Relaxed structures from a DFT study of thiophene adsorbed on amorphous SiO2 with 4.1 Si-CH3 per nm²

They can include metastable forms and reference structures, such as a clean host or a free molecule. Learned potentials proposed many of the starting structures, and made any amorphous part.

A slab (C10H28O54SSi29), relaxed in r2SCAN+rVV10 with the first 34 atoms held:
122
Lattice="12.0481 0 0 -0.1842 12.0409 0 0 0 32" pbc="T T F"
H 6.495 8.504 5
H 1.397 2.37 5.221
H 5.891 4.253 5.189
H 11.44 11.547 5.236
O 0.269 11.591 5.618
O 0.771 2.226 5.933
O 8.161 3.645 6.092
H 10.633 4.226 6.212
Si 6.606 3.958 6.436
Si 6.571 8.685 6.449
Si 0.771 0.764 6.654
O 7.192 10.182 6.744
H 2.94 4.14 6.884
Si 9.444 3.98 7.027
O 5.941 2.668 7.147
O 7.549 7.546 7.092
O 5.076 8.57 7.086
O 2.237 0.405 7.21
O 6.488 5.182 7.481
O 9.145 0.083 7.704
O 11.695 0.874 7.784
O 9.067 5.368 7.81
O 3.884 10.753 7.875
O 9.703 2.679 7.951
Si 7.654 6.183 7.968
Si 7.948 10.878 8
Si 3.326 0.06 8.346
Si 10.2 1.178 8.301
Si 4.285 9.267 8.312
O 8.806 9.659 8.647
O 2.967 8.441 8.835
O 6.863 11.426 9.101
O 5.329 9.28 9.562
O 2.308 11.819 9.685
Si 2.995 4.307 8.335
O 2.985 5.9 8.491
O 4.468 1.165 8.66
Si 5.355 2.519 8.666
O 4.364 3.745 8.987
O 1.773 3.627 9.157
O 7.329 6.452 9.529
Si 2.842 7.035 9.601
O 6.505 2.62 9.822
O 10.335 1.084 9.9
Si 9.221 9.482 10.205
O 1.415 6.834 10.347
O 10.699 10.046 10.444
O 11.7 3.279 10.563
O 4.141 7.035 10.592
Si 1.269 3.347 10.674
O 9.039 7.971 10.716
Si 7.107 11.455 10.71
O 9.018 3.145 10.804
Si 10.44 2.337 10.925
Si 4.977 8.405 10.918
Si 7.579 2.405 11.022
Si 7.699 7.088 10.967
Si 2.02 0.325 11.126
O 7.93 0.838 11.06
O 8.2 10.351 11.094
O 1.958 1.957 11.193
O 0.34 11.852 11.359
O 6.417 7.962 11.514
O 1.639 4.605 11.66
O 5.885 11.226 11.742
Si 1.172 6.166 11.815
O 3.967 9.265 11.844
Si 11.452 10.611 11.755
O 8.043 6 12.088
O 0.327 9.361 12.201
O 2.805 11.691 12.246
O 10.739 1.783 12.399
O 7.074 2.725 12.534
O 11.731 6.213 12.467
H 4.362 2.374 12.563
H 4.67 4.982 12.736
O 1.964 7.216 12.798
Si 3.387 10.327 12.929
O 10.413 11.207 12.867
H 10.409 4.338 13.177
H 8.913 3.494 13.267
Si 1.171 8.562 13.327
C 4.041 3.016 13.366
Si 6.008 11.19 13.404
Si 10.332 0.67 13.506
C 4.192 4.369 13.489
Si 8.578 5.872 13.636
C 9.483 4.268 13.749
H 7.125 9.07 13.688
H 8.326 10.35 13.716
O 6.233 0.67 13.924
O 8.775 0.988 13.861
Si 7.36 1.821 13.901
O 2.271 9.604 13.859
O 4.573 10.671 13.943
Si 11.32 6.674 14.018
O 9.732 7.005 13.976
C 7.324 10.083 14.039
O 0.08 8.054 14.402
H 6.368 5.411 14.616
H 6.732 7.136 14.623
S 3.226 2.349 14.712
C 3.639 4.868 14.697
H 0.384 0.712 14.757
H 9.731 3.961 14.763
C 7.158 6.143 14.782
H -0.01 4.444 14.879
C 11.376 0.843 15.007
H 3.654 5.911 14.983
H 7.289 10.08 15.132
C 11.882 5.443 15.283
H 11.257 1.829 15.46
C 7.12 2.761 15.461
H 6.108 3.175 15.471
C 3.082 3.88 15.465
H 7.824 3.561 15.658
H 0.786 5.79 15.686
H 11.113 0.089 15.752
H 7.47 6.081 15.827
H 11.177 5.372 16.114
H 7.182 2.037 16.278
H 2.602 3.968 16.427

A slab (C10H28O54SSi29), relaxed in r2SCAN+rVV10 with the first 34 atoms held:
122
Lattice="12.0481 0 0 -0.1842 12.0409 0 0 0 32" pbc="T T F"
H 6.495 8.504 5
H 1.397 2.37 5.221
H 5.891 4.253 5.189
H 11.44 11.547 5.236
O 0.269 11.591 5.618
O 0.771 2.226 5.933
O 8.161 3.645 6.092
H 10.633 4.226 6.212
Si 6.606 3.958 6.436
Si 6.571 8.685 6.449
Si 0.771 0.764 6.654
O 7.192 10.182 6.744
H 2.94 4.14 6.884
Si 9.444 3.98 7.027
O 5.941 2.668 7.147
O 7.549 7.546 7.092
O 5.076 8.57 7.086
O 2.237 0.405 7.21
O 6.488 5.182 7.481
O 9.145 0.083 7.704
O 11.695 0.874 7.784
O 9.067 5.368 7.81
O 3.884 10.753 7.875
O 9.703 2.679 7.951
Si 7.654 6.183 7.968
Si 7.948 10.878 8
Si 3.326 0.06 8.346
Si 10.2 1.178 8.301
Si 4.285 9.267 8.312
O 8.806 9.659 8.647
O 2.967 8.441 8.835
O 6.863 11.426 9.101
O 5.329 9.28 9.562
O 2.308 11.819 9.685
Si 2.998 4.309 8.334
O 2.996 5.903 8.487
O 4.469 1.164 8.659
Si 5.356 2.517 8.666
O 4.365 3.743 8.988
O 1.774 3.637 9.16
O 7.328 6.452 9.529
Si 2.844 7.035 9.6
O 6.505 2.614 9.823
O 10.337 1.085 9.9
Si 9.219 9.482 10.205
O 1.416 6.827 10.343
O 10.694 10.051 10.444
O 11.7 3.282 10.561
O 4.139 7.036 10.595
Si 1.269 3.35 10.675
O 9.04 7.969 10.714
Si 7.107 11.457 10.71
O 9.017 3.147 10.802
Si 10.44 2.34 10.923
Si 4.978 8.406 10.919
Si 7.581 2.402 11.022
Si 7.699 7.088 10.966
Si 2.019 0.328 11.125
O 7.94 0.836 11.059
O 8.193 10.345 11.094
O 1.96 1.96 11.189
O 0.338 11.858 11.357
O 6.418 7.961 11.514
O 1.635 4.605 11.666
O 5.884 11.238 11.744
Si 1.171 6.167 11.814
O 3.973 9.269 11.847
Si 11.451 10.616 11.753
O 8.043 5.997 12.085
O 0.33 9.367 12.194
O 2.802 11.693 12.246
O 10.738 1.787 12.398
O 7.077 2.719 12.535
O 11.73 6.216 12.466
H 4.365 2.337 12.601
H 4.662 4.949 12.729
O 1.962 7.221 12.793
Si 3.387 10.33 12.929
O 10.412 11.21 12.866
H 10.411 4.343 13.177
H 8.915 3.498 13.262
Si 1.17 8.566 13.323
C 4.036 2.992 13.39
Si 6.008 11.193 13.406
Si 10.337 0.674 13.506
C 4.182 4.347 13.49
Si 8.576 5.874 13.634
C 9.485 4.271 13.748
H 7.128 9.07 13.671
H 8.324 10.353 13.723
O 6.242 0.669 13.935
O 8.783 0.993 13.871
Si 7.366 1.823 13.906
O 2.271 9.605 13.857
O 4.57 10.68 13.944
Si 11.315 6.681 14.015
O 9.728 7.011 13.97
C 7.32 10.079 14.036
O 0.077 8.061 14.396
H 6.363 5.414 14.605
H 6.73 7.138 14.615
H 0.396 0.711 14.745
S 3.217 2.346 14.742
C 3.62 4.865 14.685
H 9.73 3.961 14.76
C 7.154 6.145 14.776
H 0.005 4.459 14.879
C 11.39 0.846 15.001
H 3.63 5.914 14.951
H 7.278 10.064 15.128
C 11.872 5.453 15.287
H 11.277 1.833 15.452
C 7.123 2.768 15.462
H 6.111 3.18 15.47
C 3.062 3.889 15.467
H 11.129 0.095 15.749
H 7.825 3.571 15.656
H 0.762 5.814 15.712
H 7.461 6.081 15.822
H 11.151 5.365 16.102
H 7.188 2.047 16.281
H 2.576 3.992 16.425

A slab (C10H28O54SSi29), relaxed in r2SCAN+rVV10 with the first 34 atoms held:
122
Lattice="12.0481 0 0 -0.1842 12.0409 0 0 0 32" pbc="T T F"
H 6.495 8.504 5
H 1.397 2.37 5.221
H 5.891 4.253 5.189
H 11.44 11.547 5.236
O 0.269 11.591 5.618
O 0.771 2.226 5.933
O 8.161 3.645 6.092
H 10.633 4.226 6.212
Si 6.606 3.958 6.436
Si 6.571 8.685 6.449
Si 0.771 0.764 6.654
O 7.192 10.182 6.744
H 2.94 4.14 6.884
Si 9.444 3.98 7.027
O 5.941 2.668 7.147
O 7.549 7.546 7.092
O 5.076 8.57 7.086
O 2.237 0.405 7.21
O 6.488 5.182 7.481
O 9.145 0.083 7.704
O 11.695 0.874 7.784
O 9.067 5.368 7.81
O 3.884 10.753 7.875
O 9.703 2.679 7.951
Si 7.654 6.183 7.968
Si 7.948 10.878 8
Si 3.326 0.06 8.346
Si 10.2 1.178 8.301
Si 4.285 9.267 8.312
O 8.806 9.659 8.647
O 2.967 8.441 8.835
O 6.863 11.426 9.101
O 5.329 9.28 9.562
O 2.308 11.819 9.685
Si 2.994 4.306 8.334
O 2.988 5.899 8.489
O 4.469 1.164 8.659
Si 5.355 2.518 8.666
O 4.362 3.743 8.988
O 1.771 3.627 9.154
O 7.329 6.451 9.529
Si 2.843 7.034 9.599
O 6.504 2.619 9.822
O 10.334 1.086 9.9
Si 9.22 9.483 10.205
O 1.414 6.831 10.341
O 10.697 10.046 10.447
O 11.698 3.282 10.566
O 4.139 7.033 10.592
Si 1.268 3.346 10.671
O 9.039 7.971 10.715
Si 7.105 11.457 10.711
O 9.013 3.145 10.809
Si 10.437 2.34 10.926
Si 4.979 8.402 10.917
Si 7.573 2.405 11.027
Si 7.701 7.086 10.967
Si 2.018 0.325 11.126
O 7.93 0.839 11.062
O 8.197 10.351 11.094
O 1.959 1.957 11.193
O 0.336 11.854 11.355
O 6.419 7.959 11.513
O 1.65 4.603 11.656
O 5.883 11.231 11.744
Si 1.174 6.163 11.81
O 3.974 9.262 11.848
Si 11.452 10.612 11.757
O 8.049 5.998 12.087
O 0.329 9.364 12.203
O 2.795 11.683 12.248
O 10.739 1.783 12.398
O 7.062 2.721 12.538
O 11.733 6.207 12.46
H 4.219 2.584 12.645
O 1.966 7.214 12.792
Si 3.385 10.322 12.927
O 10.414 11.207 12.87
H 4.269 5.183 13.04
H 10.406 4.333 13.161
H 8.913 3.485 13.266
Si 1.171 8.557 13.326
Si 6.004 11.192 13.406
Si 10.333 0.672 13.506
C 3.928 3.061 13.57
Si 8.58 5.865 13.635
C 9.486 4.261 13.742
H 7.116 9.066 13.678
H 8.318 10.345 13.72
C 3.965 4.46 13.788
O 6.236 0.667 13.938
O 8.777 0.987 13.862
Si 7.361 1.82 13.907
O 2.273 9.595 13.861
O 4.564 10.682 13.944
Si 11.325 6.661 14.015
O 9.739 6.993 13.979
C 7.314 10.076 14.038
O 0.083 8.043 14.4
H 6.353 5.428 14.588
H 6.756 7.143 14.637
H 0.395 0.749 14.732
C 3.496 2.367 14.666
H 3.409 1.298 14.785
H 9.744 3.956 14.753
C 7.159 6.137 14.777
H 0.003 4.424 14.852
C 11.388 0.852 14.999
C 3.563 4.805 15.05
H 7.276 10.066 15.13
C 11.9 5.421 15.265
H 11.254 1.831 15.465
C 7.135 2.766 15.465
H 6.138 3.211 15.47
H 3.496 5.791 15.483
H 11.155 0.086 15.741
H 7.863 3.543 15.667
H 0.807 5.761 15.665
H 7.46 6.044 15.823
S 3.14 3.421 15.967
H 11.204 5.341 16.104
H 7.17 2.04 16.281

A slab (C10H28O54SSi29), relaxed in r2SCAN+rVV10 with the first 34 atoms held:
122
Lattice="12.0481 0 0 -0.1842 12.0409 0 0 0 32" pbc="T T F"
H 6.495 8.504 5
H 1.397 2.37 5.221
H 5.891 4.253 5.189
H 11.44 11.547 5.236
O 0.269 11.591 5.618
O 0.771 2.226 5.933
O 8.161 3.645 6.092
H 10.633 4.226 6.212
Si 6.606 3.958 6.436
Si 6.571 8.685 6.449
Si 0.771 0.764 6.654
O 7.192 10.182 6.744
H 2.94 4.14 6.884
Si 9.444 3.98 7.027
O 5.941 2.668 7.147
O 7.549 7.546 7.092
O 5.076 8.57 7.086
O 2.237 0.405 7.21
O 6.488 5.182 7.481
O 9.145 0.083 7.704
O 11.695 0.874 7.784
O 9.067 5.368 7.81
O 3.884 10.753 7.875
O 9.703 2.679 7.951
Si 7.654 6.183 7.968
Si 7.948 10.878 8
Si 3.326 0.06 8.346
Si 10.2 1.178 8.301
Si 4.285 9.267 8.312
O 8.806 9.659 8.647
O 2.967 8.441 8.835
O 6.863 11.426 9.101
O 5.329 9.28 9.562
O 2.308 11.819 9.685
Si 2.997 4.308 8.334
O 2.989 5.901 8.491
O 4.468 1.165 8.659
Si 5.356 2.518 8.666
O 4.366 3.745 8.987
O 1.776 3.629 9.157
O 7.327 6.451 9.529
Si 2.839 7.035 9.601
O 6.505 2.616 9.823
O 10.336 1.085 9.9
Si 9.218 9.483 10.206
O 1.41 6.83 10.343
O 10.695 10.048 10.45
O 11.7 3.283 10.558
O 4.136 7.036 10.596
Si 1.27 3.349 10.673
O 9.039 7.97 10.714
Si 7.106 11.458 10.71
O 9.018 3.149 10.797
Si 10.44 2.342 10.92
Si 4.978 8.405 10.918
Si 7.582 2.405 11.021
Si 7.699 7.087 10.966
Si 2.017 0.327 11.125
O 7.937 0.838 11.06
O 8.193 10.348 11.094
O 1.957 1.959 11.193
O 0.335 11.856 11.355
O 6.417 7.959 11.513
O 1.639 4.606 11.659
O 5.883 11.239 11.743
Si 1.172 6.167 11.816
O 3.976 9.268 11.849
Si 11.45 10.616 11.758
O 8.044 5.998 12.086
O 0.326 9.368 12.207
O 2.796 11.687 12.245
O 10.736 1.791 12.396
H 4.425 2.512 12.505
O 7.084 2.726 12.534
O 11.739 6.205 12.485
H 4.573 5.12 12.817
O 1.968 7.226 12.785
Si 3.387 10.328 12.928
O 10.412 11.214 12.87
H 8.915 3.511 13.247
H 10.419 4.343 13.189
Si 1.174 8.564 13.328
C 4.046 3.048 13.362
Si 6.005 11.202 13.405
Si 10.337 0.68 13.506
C 4.149 4.402 13.505
Si 8.582 5.881 13.634
C 9.485 4.274 13.747
H 7.12 9.077 13.677
H 8.319 10.357 13.721
O 6.24 0.679 13.931
O 8.784 0.997 13.874
Si 7.367 1.829 13.906
O 2.274 9.605 13.861
O 4.566 10.691 13.944
Si 11.317 6.678 14.029
O 9.732 7.02 13.965
C 7.316 10.087 14.037
O 0.089 8.052 14.407
H 3.24 1.36 14.537
C 3.393 2.428 14.456
H 6.379 5.411 14.621
H 6.725 7.138 14.611
H 0.405 0.754 14.723
H 9.716 3.952 14.759
C 7.163 6.152 14.779
H 0.015 4.471 14.919
C 11.4 0.863 14.993
S 3.441 4.925 14.973
H 7.275 10.076 15.129
C 11.831 5.455 15.325
C 3.006 3.328 15.412
H 11.27 1.845 15.452
C 7.119 2.771 15.462
H 6.097 3.157 15.477
H 11.166 0.102 15.74
H 7.803 3.591 15.651
H 0.68 5.836 15.813
H 7.474 6.102 15.825
H 11.061 5.338 16.09
H 7.207 2.054 16.282
H 2.505 3.139 16.348

A slab (C10H28O54SSi29), relaxed in r2SCAN+rVV10 with the first 34 atoms held:
122
Lattice="12.0481 0 0 -0.1842 12.0409 0 0 0 32" pbc="T T F"
H 6.495 8.504 5
H 1.397 2.37 5.221
H 5.891 4.253 5.189
H 11.44 11.547 5.236
O 0.269 11.591 5.618
O 0.771 2.226 5.933
O 8.161 3.645 6.092
H 10.633 4.226 6.212
Si 6.606 3.958 6.436
Si 6.571 8.685 6.449
Si 0.771 0.764 6.654
O 7.192 10.182 6.744
H 2.94 4.14 6.884
Si 9.444 3.98 7.027
O 5.941 2.668 7.147
O 7.549 7.546 7.092
O 5.076 8.57 7.086
O 2.237 0.405 7.21
O 6.488 5.182 7.481
O 9.145 0.083 7.704
O 11.695 0.874 7.784
O 9.067 5.368 7.81
O 3.884 10.753 7.875
O 9.703 2.679 7.951
Si 7.654 6.183 7.968
Si 7.948 10.878 8
Si 3.326 0.06 8.346
Si 10.2 1.178 8.301
Si 4.285 9.267 8.312
O 8.806 9.659 8.647
O 2.967 8.441 8.835
O 6.863 11.426 9.101
O 5.329 9.28 9.562
O 2.308 11.819 9.685
Si 2.996 4.306 8.337
O 2.994 5.9 8.48
O 4.471 1.164 8.66
Si 5.359 2.518 8.668
O 4.364 3.741 8.986
O 1.776 3.64 9.18
O 7.328 6.462 9.525
Si 2.854 7.031 9.596
O 6.518 2.631 9.814
O 10.334 1.081 9.904
Si 9.232 9.48 10.196
O 1.427 6.819 10.341
O 10.725 10.025 10.394
O 11.711 3.258 10.599
O 4.151 7.031 10.584
Si 1.281 3.342 10.696
O 9.045 7.973 10.719
Si 7.11 11.448 10.711
O 9.026 3.128 10.839
Si 4.982 8.402 10.918
Si 10.447 2.316 10.951
Si 7.571 2.407 11.031
Si 7.702 7.092 10.963
Si 2.032 0.326 11.13
O 7.913 0.839 11.063
O 8.227 10.365 11.086
O 1.986 1.961 11.219
O 0.339 11.87 11.339
O 6.426 7.969 11.516
O 1.64 4.601 11.694
Si 11.474 10.602 11.699
O 5.896 11.193 11.748
Si 1.161 6.165 11.807
O 3.96 9.25 11.845
O 8.052 5.985 12.065
O 0.377 9.371 12.142
O 2.794 11.669 12.25
O 10.757 1.747 12.427
O 11.703 6.238 12.42
O 7.052 2.725 12.541
O 1.943 7.201 12.811
O 10.401 11.158 12.798
Si 3.385 10.311 12.931
H 10.408 4.335 13.153
H 8.939 3.449 13.283
Si 1.164 8.566 13.304
Si 6.002 11.182 13.412
Si 10.298 0.598 13.477
Si 8.56 5.837 13.617
H 8.308 10.293 13.65
C 9.492 4.25 13.739
O 8.748 0.941 13.805
H 7.071 9.061 13.837
O 6.198 0.67 13.913
Si 7.348 1.797 13.89
O 2.264 9.591 13.864
O 4.57 10.649 13.945
Si 11.299 6.693 13.976
O 9.703 6.977 13.983
C 7.325 10.096 14.07
O 0.022 8.099 14.347
H 6.309 5.37 14.462
H 6.699 7.082 14.596
H 0.325 0.534 14.715
H 0.076 4.489 14.744
C 7.101 6.075 14.721
H 9.759 3.966 14.755
C 11.324 0.578 15.041
C 11.951 5.463 15.2
H 7.373 10.208 15.156
H 10.42 10.54 15.299
C 7.159 2.712 15.47
H 6.151 3.126 15.529
H 0.858 5.83 15.581
H 11.51 2.724 15.749
H 7.875 3.505 15.658
H 7.351 5.945 15.776
C 11.073 1.753 15.936
H 0.791 10.559 15.94
C 10.84 11.355 15.892
H 11.284 5.329 16.053
H 7.257 1.966 16.263
C 0.017 10.868 16.648
C 10.244 1.51 16.954
S 9.526 11.891 17.079
H 11.82 10.015 17.28
H 0.417 11.665 17.277
H 9.892 2.23 17.68
